Relaxed surfaces of NaW2O6 (Fm-3m)

Miller indices refer to the conventional cell with roughly a = 7.7 Å. A slab's termination, or an adsorbate's site, needn't be the most stable one. Unless it was free, the lattice is the bulk crystal's, which may come from another functional.

A (311) slab (10 Na, 60 O and 20 W atoms), relaxed in r2SCAN with the first 28 atoms held:
90
Lattice="5.4206 0 0 0 17.978 0 0 0 26.3767" pbc="T T F"
W 0 1.634 11.455
W 2.71 10.623 11.455
O 1.355 2.86 12.033
O 4.065 2.86 12.033
O 0 7.355 12.033
O 1.355 11.849 12.033
O 4.065 11.849 12.033
O 2.71 16.344 12.033
W 2.71 4.086 12.611
W 0 13.075 12.611
O 0 0.817 13.188
Na 2.71 0.817 13.188
O 1.355 5.312 13.188
O 4.065 5.312 13.188
Na 0 9.806 13.188
O 2.71 9.806 13.188
O 1.355 14.301 13.188
O 4.065 14.301 13.188
W 0 6.537 13.766
W 2.71 15.526 13.766
O 2.71 3.269 14.344
O 1.355 7.763 14.344
O 4.065 7.763 14.344
O 0 12.258 14.344
O 1.355 16.752 14.344
O 4.065 16.752 14.344
W 0 0 14.922
W 2.71 8.989 14.922
O 5.274 2.523 6.814
O 2.58 11.312 6.849
Na 2.025 8.984 7.308
O 2.632 6.809 7.566
Na 4.905 0.513 8.113
W 2.741 12.497 8.111
O 4.233 13.547 8.067
W 0.124 3.554 8.187
O 1.72 4.352 8.212
O 1.347 13.642 8.227
O 4.307 4.796 8.466
O 0.104 8.841 8.534
O 2.747 17.924 8.529
W 2.685 5.977 9.103
W 5.396 14.732 9.228
O 0.015 2.446 9.599
O 3.98 15.813 9.61
O 1.253 15.962 9.608
O 2.738 11.687 9.698
O 1.17 6.722 9.798
O 3.92 7.057 9.876
W 5.408 8.291 10.202
W 2.686 17.278 10.18
O 0.011 13.788 10.741
O 4.09 0.405 10.814
O 2.743 4.829 10.817
O 1.412 9.404 10.805
O 4.133 9.515 10.831
O 1.376 0.448 10.854
Na 5.306 5.134 11.092
Na 2.703 13.954 11.206
Na 2.703 5.658 15.17
Na 5.306 14.479 15.285
O 1.376 1.186 15.523
O 4.133 10.097 15.545
O 4.09 1.23 15.562
O 0.011 5.825 15.635
O 1.412 10.208 15.572
O 2.743 14.783 15.56
W 2.686 2.334 16.196
W 5.408 11.321 16.175
O 3.92 12.555 16.501
O 1.17 12.89 16.579
O 2.738 7.926 16.678
O 1.253 3.65 16.769
O 3.98 3.799 16.767
O 0.015 17.166 16.777
W 5.396 4.88 17.149
W 2.685 13.635 17.273
O 2.747 1.689 17.847
O 0.104 10.771 17.842
O 4.307 14.817 17.911
O 1.347 5.971 18.15
O 1.72 15.26 18.165
W 0.124 16.059 18.19
Na 4.905 1.122 18.264
O 4.233 6.065 18.31
W 2.741 7.115 18.266
O 2.632 12.803 18.811
Na 2.025 10.629 19.069
O 2.58 8.3 19.528
O 5.274 17.089 19.563

A (100) slab (3 Na, 18 O and 6 W atoms), relaxed in r2SCAN with the first 9 atoms held:
27
Lattice="5.4206 0 0 0 5.4206 0 0 0 24.4023" pbc="T T F"
W 2.71 0 11.243
O 1.355 1.355 11.243
O 4.065 1.355 11.243
W 0 2.71 11.243
O 1.355 4.065 11.243
O 4.065 4.065 11.243
O 2.71 0 13.159
O 0 2.71 13.159
Na 2.71 2.71 13.159
O 1.344 1.349 7.267
O 4.072 1.345 7.27
O 1.341 4.077 7.268
O 4.068 4.073 7.267
W 2.706 0.001 7.438
W 5.416 2.711 7.437
O 2.706 0 9.255
O 5.417 2.712 9.254
Na 5.419 0.001 9.484
O 3.826 1.579 15
O 1.111 1.153 15.078
O 1.525 3.861 15.059
O 4.242 4.29 15.093
W 5.227 2.757 15.217
W 2.507 5.418 15.207
O 2.741 0.046 16.941
O 5.366 2.64 16.957
Na 5.116 0.189 17.17

A (310) slab (9 Na, 54 O and 18 W atoms), relaxed in r2SCAN with the first 31 atoms held:
81
Lattice="7.6658 0 0 0 12.1207 0 0 0 25.7287" pbc="T T F"
O 1.916 5.454 11.046
O 5.749 5.454 11.046
O 1.916 11.515 11.046
O 5.749 11.515 11.046
O 0 1.212 11.652
W 1.916 1.212 11.652
O 3.833 1.212 11.652
W 5.749 1.212 11.652
Na 0 7.272 11.652
O 1.916 3.03 12.258
O 5.749 3.03 12.258
O 1.916 9.091 12.258
O 5.749 9.091 12.258
O 0 4.848 12.864
W 1.916 4.848 12.864
O 3.833 4.848 12.864
W 5.749 4.848 12.864
Na 3.833 10.909 12.864
O 1.916 0.606 13.47
O 5.749 0.606 13.47
O 1.916 6.666 13.47
O 5.749 6.666 13.47
Na 0 2.424 14.076
O 0 8.485 14.076
W 1.916 8.485 14.076
O 3.833 8.485 14.076
W 5.749 8.485 14.076
O 1.916 4.242 14.682
O 5.749 4.242 14.682
O 1.916 10.303 14.682
O 5.749 10.303 14.682
O 5.705 1.725 6.746
O 5.55 7.181 7.558
O 1.858 4.887 7.743
Na 3.965 9.048 7.863
O 0.128 2.727 8.121
W 5.881 2.7 8.144
O 5.836 4.534 8.128
O 3.799 2.947 8.255
Na 7.662 11.508 8.319
W 1.987 3.122 8.398
O 5.781 10.223 8.636
O 1.943 10.296 8.614
W 5.726 6.282 9.024
O 3.81 5.985 9.197
O 0.018 6.142 9.193
W 1.903 6.007 9.313
O 1.982 7.831 9.634
O 5.758 1.814 9.756
O 1.943 1.934 9.833
O 5.77 7.857 10.027
W 5.793 9.747 10.347
W 1.956 9.77 10.31
O 0.037 9.674 10.43
O 3.847 9.703 10.435
Na 3.955 3.731 10.696
Na 3.955 5.965 15.033
O 0.037 0.022 15.299
O 3.847 12.115 15.294
W 1.956 12.048 15.419
W 5.793 12.07 15.382
O 5.77 1.839 15.702
O 1.943 7.763 15.896
O 5.758 7.882 15.972
O 1.982 1.866 16.095
W 1.903 3.69 16.416
O 0.018 3.555 16.535
O 3.81 3.712 16.531
W 5.726 3.415 16.705
O 1.943 11.521 17.114
O 5.781 11.594 17.092
W 1.987 6.575 17.331
Na 7.662 10.31 17.41
O 3.799 6.75 17.473
O 5.836 5.163 17.601
O 0.128 6.97 17.608
W 5.881 6.996 17.585
Na 3.965 0.649 17.866
O 1.858 4.809 17.986
O 5.55 2.516 18.171
O 5.705 7.972 18.982

A (310) slab (9 Na, 54 O and 18 W atoms), relaxed in r2SCAN with the first 36 atoms held:
81
Lattice="7.6658 0 0 0 12.1207 0 0 0 25.1226" pbc="T T F"
O 1.916 0.606 10.44
O 5.749 0.606 10.44
O 1.916 6.666 10.44
O 5.749 6.666 10.44
O 0 2.424 11.046
W 1.916 2.424 11.046
O 3.833 2.424 11.046
W 5.749 2.424 11.046
Na 3.833 8.485 11.046
O 1.916 4.242 11.652
O 5.749 4.242 11.652
O 1.916 10.303 11.652
O 5.749 10.303 11.652
Na 0 0 12.258
O 0 6.06 12.258
W 1.916 6.06 12.258
O 3.833 6.06 12.258
W 5.749 6.06 12.258
O 1.916 1.818 12.864
O 5.749 1.818 12.864
O 1.916 7.878 12.864
O 5.749 7.878 12.864
Na 3.833 3.636 13.47
O 0 9.697 13.47
W 1.916 9.697 13.47
O 3.833 9.697 13.47
W 5.749 9.697 13.47
O 1.916 5.454 14.076
O 5.749 5.454 14.076
O 1.916 11.515 14.076
O 5.749 11.515 14.076
O 0 1.212 14.682
W 1.916 1.212 14.682
O 3.833 1.212 14.682
W 5.749 1.212 14.682
Na 0 7.272 14.682
O 1.963 6.136 7.09
O 5.702 6.136 7.09
O 3.833 4.185 7.612
O 0 4.272 7.629
W 1.929 4.375 7.74
W 5.736 4.375 7.74
O 1.948 11.709 8.131
O 5.718 11.709 8.131
Na 0 1.021 8.502
Na 3.833 1.085 8.607
O 0 7.145 8.602
W 1.912 7.209 8.678
O 3.833 7.241 8.66
W 5.754 7.209 8.678
O 1.889 9.037 8.991
O 5.777 9.037 8.991
O 1.88 3.114 9.139
O 5.786 3.114 9.139
W 1.916 10.886 9.688
W 5.75 10.886 9.688
O 3.833 10.751 9.829
O 0 10.874 9.823
Na 0 4.825 10.175
O 1.947 3.13 14.975
O 5.718 3.13 14.975
O 1.862 9.117 15.277
O 5.804 9.117 15.277
O 0 4.869 15.931
O 3.833 4.715 15.984
W 1.907 4.605 16.102
W 5.759 4.605 16.102
O 1.915 0.959 16.443
O 5.75 0.959 16.443
O 0 8.09 16.743
O 3.833 8.219 16.719
W 1.94 8.195 16.943
W 5.726 8.195 16.943
O 1.967 6.355 16.995
O 5.699 6.355 16.995
Na 3.833 1.983 17.327
Na 0 1.924 17.377
O 1.835 3.627 17.533
O 5.831 3.627 17.533
O 1.904 9 18.437
O 5.762 9 18.437

A (211) slab (7 Na, 42 O and 14 W atoms), relaxed in r2SCAN with the first 23 atoms held:
63
Lattice="5.4206 0 0 0 13.2776 0 0 0 25.7735" pbc="T T F"
O 0 2.213 11.322
W 2.71 5.532 11.322
O 0 8.852 11.322
Na 2.71 8.852 11.322
W 2.71 12.171 11.322
O 1.355 0 12.104
O 4.065 0 12.104
O 1.355 6.639 12.104
O 4.065 6.639 12.104
W 0 1.106 12.887
Na 0 4.426 12.887
O 2.71 4.426 12.887
W 0 7.745 12.887
O 2.71 11.065 12.887
O 1.355 2.213 13.669
O 4.065 2.213 13.669
O 1.355 8.852 13.669
O 4.065 8.852 13.669
O 0 0 14.452
Na 2.71 0 14.452
W 2.71 3.319 14.452
O 0 6.639 14.452
W 2.71 9.958 14.452
O 2.689 0.824 6.805
O 2.665 7.015 6.821
Na 2.499 4.743 7.519
O 0.348 4.235 8.163
W 2.741 7.856 8.344
W 2.552 1.268 8.449
O 5.367 11.28 8.358
O 4.218 8.804 8.688
O 0.861 1.754 8.849
O 3.684 2.607 8.811
O 1.404 8.962 8.773
O 2.679 6.603 9.619
O 2.922 13.173 9.572
W 0.002 3.468 9.725
W 5.414 10.134 9.666
Na 5.34 13.175 9.949
O 1.427 4.325 10.538
O 4.17 4.539 10.506
O 1.334 11.09 10.549
O 4.001 10.966 10.565
O 1.427 4.527 15.236
O 1.334 11.039 15.225
O 4.001 11.163 15.208
O 4.17 4.313 15.268
Na 5.34 8.955 15.824
W 0.002 5.384 16.049
W 5.414 11.996 16.107
O 2.679 2.249 16.155
O 2.922 8.957 16.202
O 0.861 7.098 16.925
O 3.684 6.244 16.962
O 1.404 13.167 17.001
O 4.218 0.047 17.085
W 2.552 7.584 17.325
W 2.741 0.996 17.429
O 5.367 10.85 17.415
O 0.348 4.617 17.61
Na 2.499 4.108 18.254
O 2.665 1.837 18.952
O 2.689 8.027 18.968

A (100) slab (6 Na, 36 O and 12 W atoms), relaxed in r2SCAN with the first 24 atoms held:
54
Lattice="5.4206 0 0 0 10.8411 0 0 0 26.3187" pbc="T T F"
O 2.71 0 11.243
O 0 2.71 11.243
Na 2.71 2.71 11.243
O 2.71 5.421 11.243
O 0 8.131 11.243
Na 2.71 8.131 11.243
W 2.71 0 13.159
O 1.355 1.355 13.159
O 4.065 1.355 13.159
W 0 2.71 13.159
O 1.355 4.065 13.159
O 4.065 4.065 13.159
W 2.71 5.421 13.159
O 1.355 6.776 13.159
O 4.065 6.776 13.159
W 0 8.131 13.159
O 1.355 9.486 13.159
O 4.065 9.486 13.159
Na 0 0 15.076
O 2.71 0 15.076
O 0 2.71 15.076
Na 0 5.421 15.076
O 2.71 5.421 15.076
O 0 8.131 15.076
Na 5.157 10.534 7.282
O 5.402 8.27 7.435
O 2.735 10.796 7.437
O 4.263 1.314 9.118
O 1.29 4.128 9.107
O 4.055 6.642 9.174
W 5.392 8.106 9.167
W 2.658 10.766 9.195
O 1.477 1.496 9.296
O 3.968 3.964 9.318
O 1.414 6.8 9.275
O 1.247 9.566 9.347
W 2.694 5.421 9.45
O 3.944 9.373 9.383
W 0.006 2.701 9.458
W 0.02 2.702 16.863
O 4.202 6.66 16.936
W 2.702 10.828 16.869
O 4.165 1.231 16.999
O 1.299 4.085 17.035
O 1.469 6.864 16.97
O 1.21 9.637 17.012
O 4.071 3.926 17.116
W 2.746 5.377 17.134
W 0.063 8.041 17.136
O 1.437 1.406 17.23
O 3.831 9.435 17.253
O 2.732 5.556 18.868
O 5.41 8.088 18.891
Na 2.985 7.808 19.046

A (110) slab (4 Na, 24 O and 8 W atoms), relaxed in r2SCAN with the first 14 atoms held:
36
Lattice="5.4206 0 0 0 7.6658 0 0 0 25.6611" pbc="T T F"
Na 0 0 11.475
O 2.71 0 11.475
W 2.71 1.916 11.475
O 2.71 3.833 11.475
W 2.71 5.749 11.475
O 1.355 1.916 12.831
O 4.065 1.916 12.831
O 1.355 5.749 12.831
O 4.065 5.749 12.831
O 0 0 14.186
W 0 1.916 14.186
O 0 3.833 14.186
Na 2.71 3.833 14.186
W 0 5.749 14.186
Na 5.42 3.833 6.349
O 0 1.813 7.112
O 0 5.853 7.112
O 0 3.833 8.769
W 0 1.904 8.88
W 0 5.761 8.88
O 0 0 9.041
O 1.427 1.931 10.021
O 3.994 1.931 10.022
O 1.427 5.734 10.021
O 3.994 5.735 10.022
O 1.284 1.902 15.639
O 4.137 1.901 15.64
O 1.284 5.764 15.639
O 4.137 5.764 15.64
O 2.71 3.833 16.62
W 2.71 1.929 16.782
W 2.71 5.737 16.782
O 2.71 0 16.892
O 2.71 2.02 18.549
O 2.71 5.646 18.549
Na 2.71 0 19.312
